Relaxed structures from a DFT study of one triplet O2 molecule in hydrogenated amorphous silicon carbonitride (SiCN:H) with 39% H (modelled as Si36N22C28H54)

They can include metastable forms, forms that only their symmetry keeps from distorting, and reference structures, such as a clean host or a free molecule. Many lattices were held, and may come from another functional. Learned potentials proposed many of the starting structures, and made any amorphous part.

A cell of the film with one added O2 (28 C, 54 H, 22 N, 2 O and 36 Si atoms, net moment 2 μB), relaxed in r2SCAN+rVV10:
142
Lattice="11.5422 -0.4428 -0.017 -0.4551 11.1188 -0.7802 -0.0184 -0.7588 11.5805" pbc="T T T"
H 0.412 0.949 -0.058
Si 1.502 5.251 0.024
Si 5.459 7.434 -0.039
Si 2.531 2.32 0.08
N 11.33 4.27 0.107
H 2.98 7.932 0.198
Si 4.748 4.525 0.258
H 4.451 0.863 0.366
N 5.623 3.071 0.571
H 6.055 8.661 0.555
H 1.511 6.56 0.735
O 8.106 -0.084 0.831
Si 11.211 2.684 0.822
C 2.813 4.093 0.813
H 3.01 0.026 0.93
H 9.777 2.297 0.925
C 3.544 0.985 0.968
H 10.704 10.463 1.001
Si 7.711 5.467 1.099
C 5.794 5.931 1.065
H 8.418 7.749 1.422
H 1.368 0.025 1.839
Si 6.244 3.112 2.148
H 9.604 6.665 2.08
C 8.524 6.857 2.059
N 7.771 4.004 2.154
H 4.495 9.246 2.17
H 0.11 10.271 2.365
C 0.473 -0.005 2.454
C 0.442 3.162 2.504
Si 2.179 3.85 2.592
H 6.946 9.107 2.576
H 2.889 10.292 2.603
Si 4.048 1.331 2.726
H 9.399 1.083 2.901
N 5.885 1.595 2.917
Si 5.508 5.803 2.96
H -0.161 3.848 3.11
N 5.177 4.117 3.08
H 10.372 4.999 3.149
H 1.219 5.89 3.178
N 6.609 8.5 3.323
Si 0.124 1.567 3.41
N 3.12 2.667 3.434
N 1.992 5.334 3.549
N 4.321 6.99 3.528
Si 4.889 8.631 3.45
N 9.969 1.065 3.749
Si 7.773 7.282 3.727
N 3.569 0.078 3.776
Si 8.124 4.401 3.879
H -0.045 7.572 4.029
H 7.21 10.383 4.024
C 9.9 4.997 4.14
H 10.498 9.675 4.119
C 6.879 5.787 4.288
Si 4.307 3.393 4.436
Si 3.116 6.222 4.516
Si 6.522 1.618 4.583
H 0.848 1.621 4.694
H 10.395 4.209 4.723
N 9.012 7.681 4.839
N 4.255 9.561 4.793
Si 10.391 6.646 4.898
C 7.884 2.913 4.966
C -0.446 10.268 5.036
Si 9.058 1.369 5.167
C 7.581 0.245 5.25
H 9.061 8.594 5.266
H 0.03 9.325 5.312
Si 4.056 0.103 5.413
C 4.077 4.928 5.431
C 4.967 1.889 5.522
H 0.831 -0.172 5.563
N 2.55 7.395 5.729
Si 5.798 5.654 5.866
H 6.362 8.058 5.945
Si 3.943 8.456 6.142
H 11.18 1.634 6.221
H 1.033 4.509 6.199
H 7.236 0.108 6.284
C 5.564 7.465 6.415
H 3.005 0.17 6.458
C 10.22 1.257 6.625
H 7.885 9.718 6.576
C 11.012 6.655 6.671
Si 7.887 3.468 6.78
Si 1.329 6.859 6.932
H 10.725 7.664 7.011
Si 3.288 4.752 7.063
C 1.478 5.033 7.055
Si 10.694 -0.453 7.226
Si 5.179 2.676 7.188
C 8.734 9.873 7.247
N 9.505 3.957 7.273
C 6.299 4.336 7.269
H 7.777 2.143 7.473
H 5.723 7.56 7.493
H 4.46 10.354 7.562
N 3.627 3.2 7.706
H 8.964 8.921 7.737
C 3.74 9.528 7.655
H 2.744 9.956 7.782
Si 10.001 5.53 7.857
H 7.955 6.769 7.893
H 1.419 -0.29 7.977
Si 10.128 2.455 8.031
H 5.704 1.727 8.21
N 4.071 5.818 8.247
C 0.516 -0.027 8.544
N 8.684 6.399 8.499
N 1.819 7.344 8.545
H -0.128 10.263 8.46
N 0.26 2.868 8.632
H 3.985 8.97 8.562
Si 0.802 4.498 8.715
H 8.849 -0.551 8.809
Si 5.524 5.076 8.92
H 1.427 8.177 8.97
H 3.447 0.936 9.332
Si 3.376 3.327 9.41
C 10.905 5.042 9.363
H 6.256 7.342 9.387
Si 0.955 1.506 9.492
Si 2.93 6.335 9.451
H 8.219 2.401 9.724
C 9.313 2.362 9.708
C 2.813 1.666 9.841
C 2.153 4.68 9.894
H -0.231 6.357 9.91
C 6.359 6.394 9.945
N 4.864 3.923 10.102
H 9.629 1.448 10.226
Si 8.177 6.226 10.151
Si 10.009 3.923 10.572
H 3.853 8.237 10.71
H 8.744 7.384 10.902
C 3.69 7.174 10.959
N 8.544 4.769 11.111
C 0.647 1.247 11.361
H 6.097 1.911 11.36
O 7.37 -0.564 11.46

A cell of the film with one added O2 (28 C, 54 H, 22 N, 2 O and 36 Si atoms, net moment 2 μB), relaxed in r2SCAN+rVV10:
142
Lattice="11.5422 -0.4428 -0.017 -0.4551 11.1188 -0.7802 -0.0184 -0.7588 11.5805" pbc="T T T"
H 0.41 0.949 -0.064
Si 1.499 5.25 0.018
Si 5.457 7.434 -0.045
O 7.667 0.177 0.146
Si 2.527 2.32 0.074
N 11.326 4.269 0.102
H 2.977 7.939 0.19
Si 4.745 4.525 0.253
H 4.443 0.862 0.357
H 6.056 8.66 0.55
N 5.62 3.069 0.564
H 1.508 6.56 0.729
Si 11.207 2.682 0.816
C 2.81 4.092 0.808
H 3.003 0.026 0.924
H 9.773 2.291 0.919
C 3.538 0.984 0.962
H 10.706 10.473 0.984
Si 7.708 5.468 1.093
C 5.791 5.931 1.059
H 8.416 7.749 1.418
H 1.372 0.017 1.846
Si 6.242 3.111 2.141
N 7.768 4.005 2.148
H 9.601 6.664 2.076
C 8.52 6.857 2.055
H 4.49 9.242 2.164
C 0.468 -0.006 2.449
H 0.087 10.267 2.358
C 0.439 3.161 2.497
Si 2.175 3.848 2.586
H 6.939 9.098 2.564
H 2.887 10.29 2.596
Si 4.045 1.33 2.72
H 9.397 1.092 2.894
N 5.883 1.594 2.91
Si 5.505 5.802 2.954
H -0.163 3.847 3.103
N 5.175 4.115 3.074
H 10.368 4.999 3.144
H 1.215 5.888 3.173
N 6.604 8.497 3.317
Si 0.122 1.567 3.405
N 3.117 2.665 3.428
Si 4.885 8.629 3.444
N 1.988 5.332 3.544
N 4.317 6.988 3.523
N 9.966 1.067 3.742
Si 7.769 7.281 3.723
N 3.567 0.076 3.769
Si 8.12 4.401 3.874
H -0.049 7.572 4.023
H 7.209 10.383 4.011
C 9.896 4.996 4.135
H 10.491 9.674 4.115
C 6.876 5.786 4.283
Si 4.304 3.392 4.43
Si 3.112 6.22 4.511
Si 6.519 1.616 4.577
H 0.846 1.621 4.689
H 10.391 4.208 4.718
N 9.007 7.68 4.835
N 4.251 9.559 4.787
Si 10.387 6.645 4.893
C 7.881 2.912 4.96
C 11.09 9.824 5.013
C 7.578 0.243 5.242
Si 9.055 1.369 5.161
H 9.055 8.592 5.265
H 0.025 9.324 5.305
Si 4.052 0.101 5.406
C 4.074 4.926 5.426
C 4.964 1.887 5.516
H 0.824 -0.173 5.556
N 2.546 7.393 5.723
Si 5.794 5.653 5.861
H 6.358 8.058 5.939
Si 3.939 8.454 6.136
H 11.176 1.633 6.216
H 1.028 4.509 6.193
H 7.233 0.102 6.275
H 3 0.17 6.45
C 5.56 7.464 6.41
C 10.216 1.256 6.62
H 7.88 9.714 6.575
C 11.009 6.654 6.665
Si 7.883 3.467 6.774
Si 1.325 6.858 6.926
C 1.474 5.032 7.05
H 10.722 7.663 7.006
Si 3.285 4.75 7.057
Si 10.69 -0.454 7.221
Si 5.176 2.675 7.182
C 8.729 9.876 7.245
N 9.501 3.956 7.267
C 6.295 4.335 7.264
H 7.773 2.142 7.466
H 5.72 7.561 7.488
C 3.733 9.529 7.647
H 4.455 10.352 7.555
N 3.623 3.199 7.7
H 8.959 8.93 7.745
H 2.737 9.961 7.766
Si 9.997 5.53 7.851
H 7.954 6.771 7.888
H 1.415 -0.29 7.969
Si 10.125 2.454 8.026
H 5.7 1.725 8.204
N 4.069 5.816 8.241
C 0.512 -0.027 8.538
N 8.681 6.399 8.494
N 1.815 7.343 8.54
H -0.131 10.262 8.454
N 0.257 2.867 8.626
H 3.971 8.975 8.558
Si 0.799 4.497 8.709
H 8.843 -0.539 8.798
Si 5.521 5.074 8.915
H 1.437 8.185 8.959
H 3.445 0.935 9.327
Si 3.372 3.326 9.404
C 10.902 5.041 9.357
Si 2.928 6.334 9.445
H 6.251 7.339 9.38
Si 0.952 1.506 9.486
H 8.215 2.404 9.717
C 9.309 2.363 9.703
C 2.809 1.665 9.835
C 2.15 4.679 9.888
H -0.234 6.356 9.903
C 6.355 6.393 9.938
N 4.861 3.921 10.097
Si 8.172 6.227 10.146
H 9.622 1.448 10.222
Si 10.006 3.924 10.566
H 3.855 8.237 10.699
O 6.76 -0.909 10.947
H 8.737 7.387 10.896
C 3.689 7.175 10.951
N 8.541 4.771 11.106
C 0.643 1.246 11.354
H 6.102 1.924 11.351

A cell of the film with one added O2 (28 C, 54 H, 22 N, 2 O and 36 Si atoms, net moment 2 μB), relaxed in r2SCAN+rVV10:
142
Lattice="11.5422 -0.4428 -0.017 -0.4551 11.1188 -0.7802 -0.0184 -0.7588 11.5805" pbc="T T T"
O 0.359 9.134 -0.45
H 0.415 0.943 -0.055
Si 5.455 7.433 -0.056
Si 1.508 5.239 0.008
Si 2.536 2.311 0.067
N 11.333 4.268 0.095
Si 4.75 4.522 0.242
H 2.973 7.909 0.187
H 4.457 0.857 0.349
O -0.229 8.438 0.371
H 6.051 8.666 0.53
N 5.629 3.071 0.557
H 1.537 6.537 0.734
Si 11.215 2.683 0.817
C 2.821 4.085 0.794
H 3.016 0.017 0.912
H 9.782 2.291 0.924
C 3.55 0.977 0.951
Si 7.712 5.471 1.09
C 5.794 5.932 1.051
H 10.754 10.533 1.107
H 8.434 7.749 1.416
H 1.409 0.133 1.895
Si 6.245 3.115 2.135
N 7.771 4.007 2.145
H 9.603 6.654 2.083
C 8.525 6.857 2.054
H 4.491 9.241 2.156
H 0.211 10.355 2.438
C 0.535 0.079 2.536
C 0.445 3.2 2.497
H 6.939 9.092 2.547
Si 2.188 3.859 2.572
H 2.889 10.294 2.586
Si 4.053 1.33 2.709
H 9.436 1.165 2.905
N 5.887 1.598 2.903
Si 5.507 5.804 2.947
H -0.15 3.917 3.072
N 5.174 4.118 3.065
H 10.361 5.007 3.141
H 1.228 5.895 3.157
N 6.607 8.498 3.307
N 3.119 2.664 3.413
Si 4.888 8.631 3.438
Si 0.146 1.646 3.464
N 2.001 5.34 3.529
N 4.323 6.991 3.518
Si 7.769 7.283 3.718
N 3.579 0.076 3.76
N 9.986 1.116 3.765
Si 8.12 4.403 3.872
H -0.054 7.579 4.017
H 7.224 10.394 3.968
C 9.894 4.999 4.134
H 10.477 9.701 4.112
C 6.876 5.788 4.278
Si 4.304 3.39 4.421
Si 3.118 6.223 4.504
Si 6.519 1.618 4.569
H 10.393 4.211 4.712
H 0.844 1.747 4.762
N 9.004 7.683 4.833
N 4.253 9.558 4.782
Si 10.385 6.649 4.889
C 7.875 2.916 4.959
C 11.077 9.842 5.011
C 7.58 0.242 5.223
Si 9.049 1.377 5.171
H 9.057 8.6 5.254
H 0.025 9.343 5.284
Si 4.054 0.101 5.4
C 4.075 4.924 5.417
C 4.963 1.885 5.508
H 0.801 -0.139 5.565
N 2.547 7.392 5.714
Si 5.793 5.652 5.854
H 6.357 8.056 5.935
Si 3.938 8.453 6.13
H 7.23 0.07 6.249
H 11.158 1.62 6.234
H 1.031 4.498 6.178
H 2.998 0.167 6.439
C 5.558 7.463 6.405
C 10.196 1.247 6.637
H 7.865 9.706 6.575
C 11.009 6.651 6.659
Si 7.877 3.466 6.771
Si 1.325 6.85 6.914
Si 3.284 4.745 7.047
C 1.473 5.023 7.036
H 10.727 7.66 7.005
Si 10.672 -0.462 7.233
Si 5.175 2.672 7.174
C 8.715 9.855 7.247
N 9.496 3.95 7.263
C 6.292 4.334 7.258
H 7.763 2.141 7.464
H 5.718 7.557 7.482
H 4.45 10.352 7.549
C 3.729 9.527 7.64
N 3.621 3.194 7.691
H 8.948 8.898 7.727
Si 9.997 5.523 7.843
H 2.732 9.958 7.757
H 7.962 6.778 7.885
H 1.395 -0.32 7.985
Si 10.116 2.451 8.032
H 5.696 1.722 8.196
N 4.066 5.812 8.232
N 8.686 6.398 8.491
N 1.818 7.337 8.524
H -0.157 10.256 8.476
C 0.495 -0.042 8.551
N 0.253 2.854 8.623
H 3.964 8.973 8.551
Si 0.799 4.484 8.696
H 8.831 -0.577 8.816
Si 5.518 5.071 8.905
H 1.419 8.165 8.951
H 3.44 0.928 9.314
C 10.905 5.028 9.341
Si 3.372 3.319 9.395
Si 2.925 6.328 9.435
H 6.25 7.334 9.37
Si 0.947 1.495 9.486
H 8.211 2.416 9.723
C 9.305 2.368 9.709
C 2.807 1.657 9.825
C 2.148 4.672 9.876
H -0.217 6.342 9.868
C 6.352 6.387 9.928
N 4.861 3.915 10.086
Si 8.169 6.228 10.14
H 9.615 1.452 10.228
Si 10.011 3.927 10.563
H 3.831 8.231 10.705
C 3.682 7.165 10.946
H 8.711 7.398 10.89
N 8.55 4.779 11.104
H 6.108 1.916 11.347
C 0.649 1.24 11.36

A cell of the film with one added O2 (28 C, 54 H, 22 N, 2 O and 36 Si atoms, net moment 2 μB), relaxed in r2SCAN+rVV10:
142
Lattice="11.5422 -0.4428 -0.017 -0.4551 11.1188 -0.7802 -0.0184 -0.7588 11.5805" pbc="T T T"
O 0.231 8.89 -0.264
H 0.397 0.949 -0.068
Si 5.441 7.439 -0.059
Si 1.487 5.25 0.005
Si 2.518 2.32 0.064
N 11.315 4.27 0.092
Si 4.734 4.529 0.24
H 2.959 7.924 0.18
H 4.436 0.86 0.347
H 6.039 8.67 0.528
N 5.61 3.076 0.555
H 1.5 6.555 0.722
Si 11.198 2.684 0.808
C 2.801 4.095 0.793
H 2.995 0.026 0.915
C 3.53 0.984 0.95
H 9.766 2.29 0.915
C 5.78 5.937 1.048
Si 7.697 5.474 1.087
H 10.711 10.497 1.109
H 8.406 7.754 1.411
H 1.364 0.114 1.855
C 8.51 6.864 2.049
Si 6.229 3.119 2.132
N 7.756 4.011 2.141
H 9.59 6.67 2.07
H 4.48 9.248 2.153
H 0.202 10.336 2.421
C 0.505 0.055 2.516
C 0.428 3.19 2.49
Si 2.169 3.861 2.571
H 6.933 9.113 2.562
H 2.878 10.297 2.583
Si 4.036 1.336 2.707
H 9.411 1.153 2.895
N 5.871 1.602 2.901
Si 5.492 5.808 2.943
H -0.173 3.899 3.071
N 5.159 4.122 3.063
H 10.348 5.011 3.136
H 1.208 5.898 3.158
N 6.594 8.505 3.307
Si 0.125 1.627 3.446
N 3.103 2.67 3.413
Si 4.875 8.636 3.434
N 1.982 5.343 3.529
N 4.308 6.996 3.513
Si 7.756 7.287 3.715
N 3.561 0.082 3.757
N 9.964 1.103 3.753
Si 8.105 4.407 3.868
H -0.068 7.581 4.015
H 7.201 10.393 3.994
C 9.88 5.003 4.129
H 10.455 9.692 4.099
C 6.861 5.793 4.273
Si 4.289 3.396 4.418
Si 3.102 6.227 4.499
Si 6.504 1.623 4.568
H 0.828 1.723 4.74
H 10.379 4.214 4.708
N 8.989 7.685 4.833
N 4.239 9.564 4.777
Si 10.371 6.652 4.887
C 7.862 2.92 4.955
C 11.06 9.84 4.993
C 7.564 0.249 5.232
Si 9.036 1.38 5.163
H 9.042 8.601 5.255
H 0.006 9.342 5.274
Si 4.04 0.106 5.395
C 4.06 4.931 5.414
H 0.786 -0.147 5.536
C 4.948 1.892 5.505
N 2.532 7.398 5.709
Si 5.779 5.658 5.851
H 6.342 8.063 5.933
Si 3.923 8.459 6.124
H 11.149 1.636 6.22
H 1.016 4.509 6.178
H 7.216 0.097 6.262
H 2.985 0.173 6.435
C 5.544 7.469 6.401
C 10.189 1.259 6.624
H 7.871 9.715 6.591
C 10.996 6.657 6.656
Si 7.866 3.473 6.768
Si 1.312 6.858 6.912
Si 3.271 4.752 7.045
C 1.46 5.031 7.036
H 10.714 7.667 7.001
Si 10.673 -0.45 7.217
Si 5.161 2.678 7.171
N 9.483 3.96 7.261
C 6.279 4.339 7.254
C 8.727 9.87 7.254
H 7.753 2.148 7.46
H 5.702 7.563 7.479
H 4.431 10.359 7.544
C 3.711 9.533 7.635
N 3.607 3.199 7.689
H 8.965 8.916 7.738
Si 9.985 5.533 7.844
H 2.714 9.963 7.75
H 1.419 -0.223 7.907
H 7.957 6.799 7.89
Si 10.106 2.458 8.024
H 5.684 1.728 8.192
N 4.054 5.816 8.229
H -0.073 10.243 8.395
C 0.521 -0.016 8.506
N 8.678 6.409 8.495
N 1.803 7.341 8.523
H 3.948 8.98 8.546
N 0.241 2.863 8.617
Si 0.785 4.491 8.694
H 8.849 -0.559 8.822
Si 5.506 5.076 8.902
H 1.461 8.209 8.918
H 3.43 0.937 9.315
C 10.891 5.031 9.342
Si 3.359 3.328 9.393
Si 2.913 6.334 9.432
H 6.239 7.339 9.367
Si 0.94 1.505 9.477
H 8.198 2.413 9.713
C 9.292 2.368 9.7
C 2.797 1.668 9.825
C 2.135 4.68 9.874
H -0.228 6.334 9.885
C 6.339 6.392 9.925
N 4.848 3.922 10.084
Si 8.154 6.231 10.141
H 9.604 1.452 10.217
O -0.353 8.835 10.486
Si 9.994 3.926 10.558
H 3.825 8.238 10.698
C 3.67 7.173 10.941
H 8.69 7.395 10.902
N 8.533 4.778 11.1
C 0.633 1.246 11.347
H 6.087 1.919 11.345

A cell of the film with one added O2 (28 C, 54 H, 22 N, 2 O and 36 Si atoms, net moment 2 μB), relaxed in r2SCAN+rVV10:
142
Lattice="11.5422 -0.4428 -0.017 -0.4551 11.1188 -0.7802 -0.0184 -0.7588 11.5805" pbc="T T T"
O 0.458 9.211 -0.514
H 0.46 0.958 -0.069
Si 5.501 7.449 -0.069
Si 1.552 5.254 -0.005
Si 2.581 2.326 0.054
N -0.165 4.725 0.099
Si 4.795 4.537 0.229
H 3.019 7.924 0.174
H 4.502 0.871 0.337
O -0.145 8.48 0.265
N 5.673 3.086 0.544
H 6.097 8.681 0.518
H 1.581 6.553 0.721
Si 11.26 2.698 0.803
C 2.865 4.1 0.781
H 3.061 0.033 0.9
C 3.595 0.992 0.938
H 9.826 2.305 0.909
C 5.84 5.946 1.037
Si 7.757 5.486 1.076
H 10.799 10.545 1.085
H 8.479 7.764 1.402
H 1.454 0.146 1.883
C 8.571 6.872 2.04
Si 6.291 3.129 2.122
N 7.817 4.022 2.131
H 9.649 6.67 2.068
H 4.539 9.258 2.143
H 0.248 10.364 2.42
C 0.576 0.09 2.52
C 0.487 3.212 2.484
H 6.993 9.121 2.547
Si 2.231 3.873 2.559
H 2.935 10.309 2.573
Si 4.097 1.345 2.696
H 9.474 1.176 2.891
N 5.932 1.612 2.89
Si 5.553 5.819 2.933
H -0.108 3.929 3.059
N 5.22 4.132 3.052
H 10.407 5.022 3.127
H 1.274 5.912 3.141
N 6.655 8.516 3.295
Si 0.185 1.656 3.448
N 3.163 2.68 3.401
Si 4.935 8.647 3.424
N 2.046 5.356 3.515
N 4.369 7.007 3.504
N 3.623 0.092 3.748
N 10.024 1.121 3.75
Si 7.816 7.298 3.704
Si 8.165 4.418 3.858
H -0.007 7.592 4.003
H 7.265 10.408 3.969
C 9.94 5.014 4.119
H 10.526 9.713 4.099
C 6.922 5.803 4.264
Si 4.349 3.406 4.407
Si 3.164 6.238 4.489
Si 6.564 1.633 4.557
H 0.884 1.756 4.746
H 10.439 4.225 4.699
N 9.052 7.698 4.819
N 4.299 9.574 4.768
C 7.92 2.931 4.946
Si 10.431 6.664 4.875
C -0.417 10.297 5.016
C 7.622 0.258 5.218
Si 9.093 1.39 5.158
H 9.104 8.614 5.241
H 0.073 9.356 5.273
Si 4.1 0.116 5.387
C 4.121 4.94 5.404
C 5.008 1.901 5.495
H 0.85 -0.126 5.553
N 2.592 7.407 5.7
Si 5.839 5.667 5.841
H 6.402 8.071 5.922
Si 3.983 8.469 6.115
H 7.271 0.092 6.245
H 11.204 1.634 6.219
H 1.078 4.512 6.165
H 3.044 0.182 6.427
C 5.604 7.478 6.391
C 10.242 1.261 6.623
C 11.055 6.665 6.645
H 7.912 9.721 6.565
Si 7.923 3.481 6.758
Si 1.371 6.865 6.9
Si 3.33 4.761 7.034
C 1.519 5.037 7.023
H 10.773 7.674 6.991
Si 10.72 -0.447 7.219
Si 5.22 2.687 7.161
N 9.542 3.965 7.249
C 6.338 4.349 7.244
C 8.763 9.869 7.235
H 7.809 2.156 7.451
H 5.762 7.573 7.469
H 4.495 10.367 7.536
C 3.773 9.542 7.626
N 3.667 3.209 7.678
H 8.996 8.912 7.714
H 2.777 9.973 7.743
Si 10.043 5.538 7.829
H 8.009 6.794 7.872
H 1.443 -0.302 7.97
Si 10.162 2.466 8.018
H 5.742 1.737 8.182
N 4.113 5.827 8.219
C 0.543 -0.027 8.537
N 8.732 6.412 8.477
N 1.864 7.351 8.51
H 4.008 8.987 8.537
H -0.107 10.27 8.461
N 0.299 2.869 8.609
Si 0.845 4.499 8.682
H 8.881 -0.563 8.805
Si 5.565 5.086 8.892
H 1.478 8.188 8.931
H 3.486 0.943 9.302
C 10.951 5.043 9.327
Si 3.417 3.334 9.382
Si 2.971 6.343 9.421
H 6.297 7.349 9.357
Si 0.994 1.511 9.473
H 8.257 2.43 9.709
C 9.35 2.382 9.694
C 2.853 1.673 9.812
C 2.194 4.687 9.863
H -0.172 6.356 9.855
C 6.399 6.403 9.915
N 4.906 3.931 10.073
Si 8.216 6.243 10.127
H 9.66 1.466 10.213
Si 10.056 3.941 10.549
H 3.877 8.246 10.693
C 3.728 7.18 10.932
H 8.762 7.411 10.876
N 8.595 4.793 11.09
C 0.694 1.255 11.346
H 6.153 1.93 11.334

A cell of the film with one added O2 (28 C, 54 H, 22 N, 2 O and 36 Si atoms, net moment 2 μB), relaxed in r2SCAN+rVV10:
142
Lattice="11.5422 -0.4428 -0.017 -0.4551 11.1188 -0.7802 -0.0184 -0.7588 11.5805" pbc="T T T"
H 0.362 0.934 -0.067
Si 1.452 5.236 0.015
Si 5.41 7.419 -0.048
Si 2.479 2.305 0.071
N 11.278 4.255 0.099
O 7.725 0.169 0.159
Si 4.697 4.51 0.249
H 2.93 7.925 0.187
H 4.395 0.849 0.354
H 6.009 8.644 0.547
N 5.574 3.055 0.56
H 1.461 6.546 0.725
Si 11.159 2.668 0.813
C 2.762 4.077 0.804
H 2.956 0.012 0.92
H 9.726 2.279 0.918
C 3.49 0.97 0.959
H 10.659 10.451 0.989
Si 7.661 5.453 1.09
C 5.744 5.915 1.056
H 8.37 7.734 1.415
H 1.323 0.008 1.839
Si 6.196 3.096 2.137
N 7.721 3.99 2.144
H 9.554 6.649 2.072
C 8.474 6.842 2.052
H 4.444 9.228 2.16
C 0.424 -0.02 2.448
H 0.054 10.255 2.358
C 0.392 3.147 2.495
Si 2.128 3.834 2.582
H 6.892 9.083 2.559
H 2.84 10.276 2.592
Si 3.998 1.316 2.716
H 9.35 1.067 2.892
N 5.836 1.579 2.906
Si 5.458 5.787 2.951
H 11.332 3.39 3.084
N 5.127 4.1 3.07
H 10.321 4.984 3.141
H 1.168 5.874 3.169
N 6.558 8.483 3.313
Si 0.075 1.553 3.402
N 3.07 2.651 3.424
Si 4.839 8.614 3.441
N 1.942 5.318 3.54
N 4.27 6.974 3.519
N 9.919 1.05 3.74
Si 7.723 7.266 3.719
N 3.52 0.061 3.766
Si 8.073 4.386 3.87
H -0.096 7.558 4.021
H 7.162 10.368 4.008
C 9.849 4.981 4.132
H 10.445 9.66 4.111
C 6.829 5.771 4.279
Si 4.257 3.377 4.426
Si 3.065 6.206 4.507
Si 6.472 1.602 4.573
H 0.798 1.609 4.687
H 10.344 4.193 4.715
N 8.96 7.665 4.832
N 4.205 9.544 4.784
Si 10.34 6.631 4.89
C 7.834 2.898 4.956
C 11.044 9.81 5.01
C 7.531 0.229 5.238
Si 9.008 1.354 5.157
H 9.008 8.578 5.261
H -0.021 9.31 5.303
Si 4.006 0.086 5.403
C 4.027 4.912 5.422
C 4.917 1.872 5.512
H 0.777 -0.186 5.553
N 2.5 7.379 5.72
Si 5.747 5.638 5.857
H 6.312 8.043 5.937
Si 3.893 8.44 6.133
H 11.129 1.618 6.213
H 0.982 4.493 6.189
H 7.185 0.088 6.271
H 2.954 0.154 6.447
C 5.514 7.45 6.407
C 10.168 1.242 6.617
H 7.831 9.706 6.568
C 10.962 6.64 6.662
Si 7.836 3.452 6.771
Si 1.279 6.844 6.923
C 1.427 5.017 7.046
H 10.675 7.649 7.003
Si 3.237 4.736 7.053
Si 10.642 -0.468 7.217
Si 5.129 2.66 7.178
C 8.681 9.86 7.238
N 9.454 3.942 7.264
C 6.248 4.32 7.26
H 7.726 2.127 7.463
H 5.673 7.545 7.485
C 3.688 9.514 7.644
H 4.408 10.339 7.552
N 3.576 3.184 7.697
H 8.909 8.908 7.73
Si 9.95 5.515 7.848
H 2.691 9.944 7.765
H 7.906 6.755 7.885
H 1.367 -0.307 7.969
Si 10.077 2.44 8.023
H 5.653 1.71 8.2
N 4.021 5.802 8.238
C 0.463 -0.042 8.536
N 8.634 6.385 8.491
N 1.769 7.329 8.536
H -0.182 10.248 8.453
N 0.209 2.852 8.623
H 3.928 8.961 8.555
Si 0.752 4.482 8.706
H 8.799 -0.561 8.798
Si 5.473 5.06 8.911
H 1.376 8.161 8.961
H 3.395 0.92 9.323
Si 3.325 3.311 9.401
C 10.855 5.027 9.354
Si 2.881 6.32 9.442
H 6.203 7.325 9.378
Si 0.903 1.491 9.483
C 9.262 2.348 9.7
H 8.168 2.389 9.715
C 2.761 1.65 9.831
C 2.102 4.664 9.885
H -0.281 6.342 9.9
C 6.308 6.378 9.935
N 4.813 3.906 10.093
Si 8.125 6.213 10.142
H 9.578 1.434 10.219
Si 9.959 3.909 10.563
H 3.808 8.222 10.695
C 3.642 7.161 10.948
H 8.689 7.372 10.893
O 6.735 -0.889 11.056
N 8.494 4.756 11.102
H 6.053 1.907 11.346
C 0.595 1.232 11.352
